Relaxed point defects in ZnAl6As4Se4 (Pm)

Each is one defect in a periodic cell, named by the atoms that it adds and removes. Nearby atoms may have rearranged, and its site needn't be the most stable one. Unless it was free, the lattice is the bulk crystal's, which may come from another functional.

Be in place of one Al atom (Al23As16BeSe16Zn4, charge +1), relaxed in r2SCAN+rVV10:
60
Lattice="-6.8386 -7.9092 6.5041 6.8386 -7.9092 -6.5041 6.8509 -7.9092 6.5171" pbc="T T T"
As 5.717 -7.943 -4.055
Al 4.562 -9.954 -3.283
Al 4.534 -5.968 -3.272
As 4.491 -13.163 -0.868
As 4.494 -10.548 -0.868
As 11.393 -13.852 -0.809
Se 1.006 -11.864 -0.809
As 1.212 -7.952 -0.816
As 4.536 -5.925 -0.839
Se 1.144 -3.956 -0.818
Se 7.938 -11.865 -0.708
Al 2.269 -13.756 0.025
Al 9.146 -13.828 0.035
Al 2.269 -9.969 0.024
Al 2.286 -5.952 0.031
Zn 5.835 -7.737 0.061
Be 5.987 -11.867 0.263
As 5.734 -15.804 2.448
Se -1.165 -11.866 2.448
Se 5.743 -11.865 2.449
As 5.734 -7.926 2.443
Se -1.068 -3.953 2.355
Se 2.24 -17.866 2.468
Se 9.095 -17.878 2.46
Se 2.246 -13.763 2.463
Se 9.085 -13.782 2.481
Se 2.247 -9.964 2.462
As -1.125 -7.875 2.452
Se 2.24 -5.865 2.468
Al 1.177 -15.817 3.236
Al 4.56 -13.82 3.239
Al -2.304 -9.854 3.232
Al 4.561 -9.908 3.239
Al 1.175 -7.913 3.237
Al -2.276 -5.861 3.223
Al 4.538 -17.773 3.268
Al 8.04 -15.831 3.265
Al 4.539 -5.958 3.266
As 4.556 -17.786 5.696
As 1.196 -15.84 5.667
As 4.586 -13.843 5.666
Se 1.14 -11.865 5.722
As -2.303 -9.906 5.665
As 4.587 -9.886 5.667
As -5.622 -7.867 5.688
As 1.192 -7.891 5.669
Al 5.683 -11.865 6.449
Al 5.593 -19.774 6.527
Al 2.309 -17.811 6.539
Zn 5.734 -15.82 6.51
Al 2.332 -13.858 6.522
Al -1.149 -11.87 6.522
Al -4.552 -9.87 6.536
Al 2.333 -9.872 6.522
Zn 5.736 -7.908 6.508
Zn -1.001 -8.106 6.576
Se 2.247 -17.855 8.986
Se 2.257 -13.761 8.965
Se -1.151 -11.865 8.956
Al 1.201 -15.807 9.769

Be in place of one Al atom (Al23As16BeSe16Zn4, atomic moments summing to 0.6 μB), relaxed in r2SCAN+rVV10:
60
Lattice="-6.8386 -7.9092 6.5041 6.8386 -7.9092 -6.5041 6.8509 -7.9092 6.5171" pbc="T T T"
As 5.725 -7.922 -4.083
Al 4.534 -5.961 -3.272
Al 4.554 -9.883 -3.221
As 11.384 -13.825 -0.816
As 4.606 -13.622 -0.792
Se 1.112 -11.863 -0.788
As 4.606 -10.104 -0.792
As 1.173 -7.928 -0.829
As 4.554 -5.927 -0.833
Se 1.121 -3.954 -0.792
Se 7.859 -11.863 -0.715
Zn 5.689 -15.751 -0.033
Al 2.335 -13.835 0.011
Al 9.11 -13.81 0.009
Al 2.335 -9.891 0.012
Zn 5.69 -7.974 -0.033
Al 2.291 -5.951 0.017
Be 5.764 -11.863 0.102
As 5.731 -15.807 2.409
Se -1.157 -11.862 2.438
Se 5.675 -11.863 2.355
As -1.112 -7.895 2.422
As 5.732 -7.919 2.409
Se -1.141 -3.955 2.426
Se 2.242 -17.861 2.46
Se 9.101 -17.853 2.471
Se 2.249 -13.782 2.457
Se 9.086 -13.773 2.466
Se 2.248 -9.945 2.458
Se 2.241 -5.864 2.46
Al 4.565 -13.823 3.231
Al -2.305 -9.855 3.232
Al 4.565 -9.902 3.231
Al 4.543 -17.761 3.257
Al 1.174 -15.815 3.253
Al 8.017 -15.814 3.252
Al 1.176 -7.911 3.253
Al 4.542 -5.967 3.257
Al -2.286 -5.935 3.283
As 4.545 -17.81 5.688
As 1.159 -15.826 5.686
As 4.574 -13.825 5.669
Se 1.143 -11.863 5.734
As -2.285 -9.89 5.671
As 4.574 -9.901 5.668
As -5.666 -7.889 5.675
As 1.159 -7.9 5.686
Al 5.668 -19.772 6.51
Al 2.272 -17.825 6.514
Zn 5.71 -15.821 6.495
Al 2.324 -13.868 6.532
Al -1.145 -11.863 6.525
Al 5.672 -11.863 6.517
Al -4.547 -9.866 6.521
Al 2.324 -9.858 6.532
Zn 5.71 -7.904 6.495
Se 2.247 -17.863 8.97
Se 2.262 -13.781 8.975
Se -1.153 -11.864 8.956
Al 1.18 -15.821 9.756

Be in place of one Al atom (Al59As40BeSe40Zn10, charge -1), relaxed in r2SCAN+rVV10:
150
Lattice="0 15.8184 0 6.8324 7.9092 -13.0146 -13.6956 7.9092 -6.5236" pbc="T T T"
Se -4.613 13.777 -17.077
As -7.964 15.816 -17.127
Se -4.608 17.851 -17.086
Se -8.004 19.772 -17.09
Se -4.608 21.692 -17.085
As -7.964 23.728 -17.127
Se -4.613 25.764 -17.078
Se -8.012 27.681 -17.098
Al -2.303 13.876 -16.286
Al -5.676 15.826 -16.286
Al -2.284 17.819 -16.316
Al -2.284 21.726 -16.317
Al -5.676 23.717 -16.286
Al -2.303 25.668 -16.286
As -9.14 13.826 -13.857
As -2.292 13.828 -13.852
As -9.138 17.812 -13.852
As -2.288 17.82 -13.871
As -9.138 21.736 -13.853
As -2.288 21.729 -13.872
As -9.14 25.722 -13.857
As -2.292 25.721 -13.851
As 4.56 9.906 -13.841
Se -5.734 11.865 -13.81
Se 1.113 11.865 -13.796
As 4.559 13.824 -13.842
As -5.699 15.82 -13.85
As 1.144 15.816 -13.841
As 4.561 17.807 -13.846
Se -5.733 19.774 -13.813
Se 1.118 19.774 -13.809
As 4.561 21.741 -13.846
As -5.699 23.726 -13.849
As 1.144 23.73 -13.841
Zn -1.168 15.83 -13.054
Zn -1.169 23.719 -13.054
Al 2.299 9.87 -13.007
Al -8.042 11.865 -13.013
Al -1.196 11.865 -13.018
Al 5.674 11.865 -13.013
Al -4.551 13.858 -13.01
Al 2.299 13.858 -13.006
Zn -8.004 15.816 -13.045
Zn 5.704 15.815 -13.043
Al -4.541 17.782 -13.021
Al 2.297 17.78 -13.012
Al -8.035 19.774 -13.021
Al -1.192 19.775 -13.028
Al 5.655 19.774 -13.018
Al -4.541 21.766 -13.02
Al 2.298 21.767 -13.012
Zn -8.004 23.732 -13.045
Zn 5.704 23.733 -13.043
Al -4.552 25.69 -13.011
Se -4.612 9.95 -10.567
Se 2.241 9.94 -10.558
Se -7.997 11.863 -10.59
Se -1.164 11.863 -10.575
Se -11.435 13.781 -10.563
Se -4.612 13.773 -10.566
Se 2.241 13.783 -10.557
As -7.966 15.805 -10.608
As -1.119 15.814 -10.611
Se -4.605 17.849 -10.572
Se -11.453 17.858 -10.57
Se 2.237 17.853 -10.562
Se -8.004 19.772 -10.581
Se -1.157 19.772 -10.58
Se -11.453 21.683 -10.568
Se -4.605 21.693 -10.57
Se 2.238 21.689 -10.562
As -7.966 23.738 -10.608
As -1.12 23.729 -10.611
Se -11.435 25.76 -10.564
Al 1.16 7.906 -9.759
Al -2.312 9.862 -9.761
Al 4.548 9.86 -9.76
Al -2.312 13.865 -9.76
Al 4.548 13.866 -9.759
Al -5.686 15.814 -9.757
Al 1.16 15.818 -9.759
Al -9.145 17.764 -9.77
Al -2.303 17.77 -9.771
Al 4.542 17.769 -9.761
Al -9.144 21.78 -9.769
Al -2.303 21.774 -9.77
Al 4.542 21.776 -9.76
Al -5.686 23.729 -9.757
Al -9.128 9.878 -9.702
Al -9.128 13.848 -9.702
As -2.286 5.916 -7.341
As -5.702 7.916 -7.326
As 1.144 7.91 -7.325
As -2.319 9.91 -7.332
As -9.056 10.048 -7.294
Se -12.563 11.865 -7.302
Se 1.114 11.865 -7.292
As -9.057 13.681 -7.295
As -2.319 13.819 -7.333
As -12.514 15.804 -7.338
As -5.703 15.813 -7.327
As 1.144 15.818 -7.325
As -9.121 17.8 -7.341
As -2.286 17.813 -7.34
Se -12.569 19.774 -7.307
Se -5.724 19.774 -7.293
Se 1.123 19.774 -7.282
As -9.121 21.748 -7.341
As -12.514 23.742 -7.338
Se -5.855 11.865 -7.246
Zn -8.038 7.982 -6.57
Zn -8.039 15.748 -6.571
Al -4.548 5.957 -6.503
Al 2.302 5.952 -6.479
Zn -1.173 7.922 -6.543
Al -11.321 9.888 -6.527
Al -4.605 9.931 -6.519
Al 2.297 9.873 -6.491
Be -8.027 11.864 -6.484
Al -1.2 11.865 -6.513
Al -11.321 13.841 -6.527
Al -4.605 13.799 -6.518
Al 2.297 13.856 -6.49
Zn -1.173 15.807 -6.543
Al -11.382 17.779 -6.512
Al -4.549 17.771 -6.503
Al 2.302 17.777 -6.48
Al -8.032 19.774 -6.516
Al -1.186 19.774 -6.505
Al -11.382 21.769 -6.512
Se -8.018 11.863 -4.186
Se -1.149 3.953 -4.062
Se -4.597 5.875 -4.054
As -7.959 7.916 -4.118
As -1.101 7.909 -4.101
Se -4.603 9.948 -4.054
Se -1.156 11.863 -4.068
Se -4.604 13.774 -4.053
As -7.96 15.808 -4.118
As -1.102 15.816 -4.101
Se -4.598 17.848 -4.054
Se -7.998 19.772 -4.072
Al -2.293 5.961 -3.258
Al -5.682 7.917 -3.267
Al -2.304 9.856 -3.265
Al -2.304 13.87 -3.265
Al -5.683 15.807 -3.267
Al -2.293 17.765 -3.258
Al 1.18 7.903 -3.246
Al 1.18 15.821 -3.246
